Relaxed structures from a DFT study of the reaction Mg* + HfCl4(g) → [1 Hf in Mg's place, with 2 Cl adsorbed]* + MgCl2(g) at a top Mg atom (originally bonded to 5 O) on bare MgO(100)

They can include metastable forms and reference structures, such as a clean host or a free molecule. Learned potentials proposed many of the starting structures, and made any amorphous part.

A slab (Cl2HfMg47O48), relaxed in r2SCAN+rVV10 with the first 32 atoms held:
98
Lattice="11.8655 0 0 0 11.8655 0 0 0 25" pbc="T T F"
O 1.464 1.476 6
O 4.431 1.476 6
O 7.397 1.476 6
O 10.364 1.476 6
Mg 2.948 2.96 6.04
Mg 5.915 2.96 6.04
Mg 8.881 2.96 6.04
Mg 11.847 2.96 6.04
O 1.464 4.442 6
O 4.431 4.442 6
O 7.397 4.442 6
O 10.364 4.442 6
Mg 2.948 5.926 6.04
Mg 5.915 5.926 6.04
Mg 8.881 5.926 6.04
Mg 11.847 5.926 6.04
O 1.464 7.408 6
O 4.431 7.408 6
O 7.397 7.408 6
O 10.364 7.408 6
Mg 2.948 8.892 6.04
Mg 5.915 8.892 6.04
Mg 8.881 8.892 6.04
Mg 11.847 8.892 6.04
O 1.464 10.375 6
O 4.431 10.375 6
O 7.397 10.375 6
O 10.364 10.375 6
Mg 2.948 11.859 6.04
Mg 5.915 11.859 6.04
Mg 8.881 11.859 6.04
Mg 11.847 11.859 6.04
Mg 1.461 1.469 8.104
Mg 4.443 1.48 8.113
Mg 7.386 1.479 8.113
Mg 10.367 1.469 8.104
O 2.931 2.959 8.096
O 8.897 2.959 8.096
O 11.847 2.959 8.117
Mg 1.461 4.449 8.104
Mg 4.443 4.439 8.113
Mg 7.386 4.439 8.113
Mg 10.367 4.449 8.104
O 2.949 5.923 8.124
O 5.914 5.921 8.142
O 8.88 5.923 8.124
O 11.847 5.928 8.115
Mg 1.467 7.413 8.119
Mg 4.439 7.401 8.133
Mg 7.389 7.401 8.133
Mg 10.362 7.413 8.119
O 2.951 8.892 8.125
O 5.914 8.892 8.133
O 8.877 8.892 8.124
O 11.847 8.892 8.118
Mg 1.467 10.371 8.119
Mg 4.439 10.383 8.133
Mg 7.39 10.383 8.133
Mg 10.362 10.371 8.119
O 2.949 11.86 8.123
O 5.914 11.863 8.142
O 8.88 11.861 8.124
O 11.847 11.856 8.115
O 5.914 2.959 8.18
Mg 2.867 2.959 10.147
Mg 8.961 2.959 10.147
O 1.461 1.472 10.225
O 10.367 1.472 10.226
O 4.415 1.553 10.164
O 7.414 1.553 10.164
Mg 11.847 2.959 10.195
O 1.461 4.446 10.226
O 4.415 4.365 10.164
O 7.414 4.365 10.164
O 10.367 4.446 10.226
Mg 2.931 5.939 10.203
Mg 8.898 5.938 10.203
Mg 11.847 5.932 10.198
O 1.461 7.409 10.234
O 4.422 7.4 10.248
O 7.407 7.4 10.248
O 10.367 7.409 10.234
Mg 2.945 8.892 10.212
Mg 5.914 8.892 10.216
Mg 8.884 8.892 10.212
Mg 11.847 8.892 10.203
O 1.461 10.375 10.234
O 4.422 10.384 10.248
O 7.407 10.384 10.248
O 10.367 10.375 10.234
Mg 2.931 11.846 10.203
Mg 8.898 11.846 10.203
Mg 11.848 11.852 10.198
Mg 5.915 5.974 10.36
Mg 5.915 11.81 10.36
Hf 5.914 2.959 10.674
Cl 5.914 1.258 12.645
Cl 5.914 4.662 12.644

A slab (Cl2HfMg47O48), relaxed in r2SCAN+rVV10 with the first 32 atoms held:
98
Lattice="11.8655 0 0 0 11.8655 0 0 0 25" pbc="T T F"
O 1.464 1.476 6
O 4.431 1.476 6
O 7.397 1.476 6
O 10.364 1.476 6
Mg 2.948 2.96 6.04
Mg 5.915 2.96 6.04
Mg 8.881 2.96 6.04
Mg 11.847 2.96 6.04
O 1.464 4.442 6
O 4.431 4.442 6
O 7.397 4.442 6
O 10.364 4.442 6
Mg 2.948 5.926 6.04
Mg 5.915 5.926 6.04
Mg 8.881 5.926 6.04
Mg 11.847 5.926 6.04
O 1.464 7.408 6
O 4.431 7.408 6
O 7.397 7.408 6
O 10.364 7.408 6
Mg 2.948 8.892 6.04
Mg 5.915 8.892 6.04
Mg 8.881 8.892 6.04
Mg 11.847 8.892 6.04
O 1.464 10.375 6
O 4.431 10.375 6
O 7.397 10.375 6
O 10.364 10.375 6
Mg 2.948 11.859 6.04
Mg 5.915 11.859 6.04
Mg 8.881 11.859 6.04
Mg 11.847 11.859 6.04
O 2.952 0 8.127
O 5.915 0.005 8.133
O 8.877 0 8.127
Mg 1.461 1.468 8.115
Mg 4.42 1.462 8.109
Mg 7.409 1.462 8.11
Mg 10.368 1.468 8.115
O 2.957 2.958 8.132
O 8.872 2.958 8.132
O 11.847 2.956 8.122
Mg 1.461 4.451 8.111
Mg 4.435 4.481 8.123
Mg 7.394 4.481 8.123
Mg 10.367 4.451 8.111
O 2.937 5.907 8.112
O 5.914 5.908 8.119
O 8.891 5.907 8.111
O 11.847 5.922 8.114
Mg 1.467 7.414 8.114
Mg 4.452 7.416 8.121
Mg 7.377 7.416 8.121
Mg 10.362 7.415 8.114
O 2.935 8.903 8.105
O 5.914 8.902 8.11
O 8.894 8.903 8.105
O 11.847 8.894 8.112
Mg 4.441 10.344 8.132
Mg 7.388 10.344 8.133
Mg 1.465 10.367 8.115
Mg 10.364 10.367 8.115
O 11.847 11.862 8.118
O 5.914 2.96 8.226
O 4.36 7.403 10.121
O 7.469 7.404 10.122
O 1.467 1.471 10.238
O 4.447 1.495 10.227
O 7.382 1.496 10.227
O 10.361 1.472 10.238
Mg 2.861 2.962 10.198
Mg 8.967 2.962 10.198
Mg 11.847 2.962 10.203
O 1.464 4.445 10.232
O 10.364 4.445 10.232
Mg 11.847 5.939 10.201
Mg 2.923 5.968 10.196
Mg 8.906 5.968 10.195
O 1.448 7.41 10.224
O 10.381 7.41 10.224
Mg 2.949 8.881 10.202
Mg 8.879 8.881 10.202
Mg 11.847 8.888 10.202
O 1.459 10.374 10.229
O 4.419 10.386 10.249
O 7.41 10.387 10.249
O 10.37 10.374 10.229
Mg 2.924 11.821 10.208
Mg 5.915 11.756 10.204
Mg 8.906 11.821 10.208
Mg 11.848 11.844 10.204
O 4.438 4.414 10.261
O 7.389 4.415 10.262
Mg 5.913 8.847 10.448
Hf 5.914 2.974 10.506
Mg 5.916 6.124 10.466
Cl 5.915 7.521 12.648
Cl 5.913 2.864 12.901

A slab (Cl2HfMg47O48), relaxed in r2SCAN+rVV10 with the first 32 atoms held:
98
Lattice="11.8655 0 0 0 11.8655 0 0 0 25" pbc="T T F"
O 1.464 1.476 6
O 4.431 1.476 6
O 7.397 1.476 6
O 10.364 1.476 6
Mg 2.948 2.96 6.04
Mg 5.915 2.96 6.04
Mg 8.881 2.96 6.04
Mg 11.847 2.96 6.04
O 1.464 4.442 6
O 4.431 4.442 6
O 7.397 4.442 6
O 10.364 4.442 6
Mg 2.948 5.926 6.04
Mg 5.915 5.926 6.04
Mg 8.881 5.926 6.04
Mg 11.847 5.926 6.04
O 1.464 7.408 6
O 4.431 7.408 6
O 7.397 7.408 6
O 10.364 7.408 6
Mg 2.948 8.892 6.04
Mg 5.915 8.892 6.04
Mg 8.881 8.892 6.04
Mg 11.847 8.892 6.04
O 1.464 10.375 6
O 4.431 10.375 6
O 7.397 10.375 6
O 10.364 10.375 6
Mg 2.948 11.859 6.04
Mg 5.915 11.859 6.04
Mg 8.881 11.859 6.04
Mg 11.847 11.859 6.04
Mg 1.472 1.486 8.129
Mg 4.409 1.483 8.126
Mg 7.403 1.47 8.105
Mg 10.375 1.474 8.115
O 2.96 2.959 8.132
O 8.875 2.959 8.121
O 11.836 2.959 8.115
Mg 1.471 4.432 8.129
Mg 4.408 4.436 8.127
Mg 7.403 4.449 8.105
Mg 10.375 4.445 8.115
O 2.957 5.926 8.128
O 5.916 5.926 8.119
O 8.876 5.926 8.119
O 11.84 5.933 8.11
Mg 1.462 7.406 8.122
Mg 4.421 7.41 8.116
Mg 7.402 7.414 8.111
Mg 10.37 7.411 8.115
O 2.949 8.892 8.117
O 5.915 8.892 8.122
O 8.879 8.892 8.117
O 11.846 8.892 8.116
Mg 1.462 10.378 8.121
Mg 4.421 10.374 8.116
Mg 7.402 10.37 8.111
Mg 10.371 10.373 8.115
O 2.958 11.858 8.127
O 5.916 11.858 8.119
O 8.877 11.858 8.119
O 11.84 11.851 8.109
O 5.919 2.959 8.208
O 1.435 1.443 10.175
O 4.501 1.471 10.23
O 7.383 1.487 10.189
O 10.349 1.47 10.23
Mg 8.954 2.959 10.207
Mg 11.854 2.959 10.224
O 4.501 4.448 10.231
O 7.383 4.431 10.189
O 10.349 4.448 10.23
O 1.435 4.476 10.177
Mg 2.914 5.933 10.233
Mg 8.906 5.946 10.199
Mg 11.848 5.928 10.203
Mg 5.916 6.008 10.186
O 1.462 7.417 10.232
O 4.428 7.409 10.233
O 7.403 7.408 10.232
O 10.363 7.412 10.229
Mg 2.938 8.892 10.207
Mg 5.909 8.892 10.204
Mg 8.89 8.892 10.203
Mg 11.85 8.892 10.206
O 1.462 10.367 10.231
O 4.428 10.375 10.234
O 7.403 10.377 10.232
O 10.363 10.372 10.229
Mg 5.916 11.775 10.187
Mg 8.907 11.838 10.198
Mg 2.914 11.852 10.233
Mg 11.849 11.856 10.202
Mg 2.8 2.96 10.469
Hf 5.905 2.959 10.546
Cl 2.833 2.955 12.789
Cl 6.487 2.962 12.87

A slab (Cl2HfMg47O48), relaxed in r2SCAN+rVV10 with the first 32 atoms held:
98
Lattice="11.8655 0 0 0 11.8655 0 0 0 25" pbc="T T F"
O 1.464 1.476 6
O 4.431 1.476 6
O 7.397 1.476 6
O 10.364 1.476 6
Mg 2.948 2.96 6.04
Mg 5.915 2.96 6.04
Mg 8.881 2.96 6.04
Mg 11.847 2.96 6.04
O 1.464 4.442 6
O 4.431 4.442 6
O 7.397 4.442 6
O 10.364 4.442 6
Mg 2.948 5.926 6.04
Mg 5.915 5.926 6.04
Mg 8.881 5.926 6.04
Mg 11.847 5.926 6.04
O 1.464 7.408 6
O 4.431 7.408 6
O 7.397 7.408 6
O 10.364 7.408 6
Mg 2.948 8.892 6.04
Mg 5.915 8.892 6.04
Mg 8.881 8.892 6.04
Mg 11.847 8.892 6.04
O 1.464 10.375 6
O 4.431 10.375 6
O 7.397 10.375 6
O 10.364 10.375 6
Mg 2.948 11.859 6.04
Mg 5.915 11.859 6.04
Mg 8.881 11.859 6.04
Mg 11.847 11.859 6.04
O 5.914 0.004 8.129
Mg 1.437 1.448 8.131
Mg 10.392 1.448 8.131
Mg 4.41 1.46 8.107
Mg 7.419 1.46 8.107
O 2.965 2.967 8.122
O 8.863 2.967 8.122
O 11.847 2.967 8.12
Mg 1.453 4.442 8.117
Mg 10.376 4.442 8.117
Mg 4.415 4.455 8.103
Mg 7.413 4.455 8.103
O 2.954 5.921 8.124
O 5.914 5.918 8.127
O 8.874 5.921 8.124
O 11.847 5.923 8.117
Mg 1.456 7.421 8.121
Mg 4.421 7.421 8.113
Mg 7.408 7.421 8.113
Mg 10.373 7.422 8.12
O 2.956 8.884 8.112
O 5.914 8.892 8.123
O 8.872 8.884 8.112
O 11.847 8.881 8.111
Mg 1.439 10.387 8.133
Mg 4.415 10.371 8.118
Mg 7.413 10.37 8.118
Mg 10.389 10.387 8.134
O 2.963 11.863 8.123
O 8.866 11.863 8.123
O 11.847 11.857 8.094
O 5.914 2.962 8.216
O 1.493 1.492 10.189
O 4.459 1.5 10.235
O 7.37 1.5 10.234
O 10.335 1.491 10.189
Mg 11.848 2.923 10.233
Mg 2.85 2.957 10.193
Mg 8.978 2.958 10.193
O 4.451 4.43 10.227
O 7.378 4.43 10.227
O 1.47 4.452 10.233
O 10.358 4.452 10.233
Mg 11.847 5.933 10.208
Mg 2.912 5.957 10.204
Mg 5.914 6.018 10.193
Mg 8.916 5.958 10.204
O 1.463 7.404 10.23
O 4.428 7.404 10.234
O 7.401 7.404 10.234
O 10.366 7.404 10.23
Mg 2.929 8.899 10.208
Mg 5.914 8.898 10.206
Mg 8.9 8.899 10.208
Mg 11.847 8.917 10.232
O 1.485 10.343 10.185
O 10.343 10.344 10.186
O 4.431 10.38 10.234
O 7.397 10.38 10.234
Mg 2.882 11.824 10.232
Mg 5.914 11.767 10.195
Mg 8.946 11.824 10.231
Hf 5.914 2.959 10.501
Mg 11.847 11.841 10.516
Cl 5.916 3.009 12.896
Cl 11.855 11.847 12.852
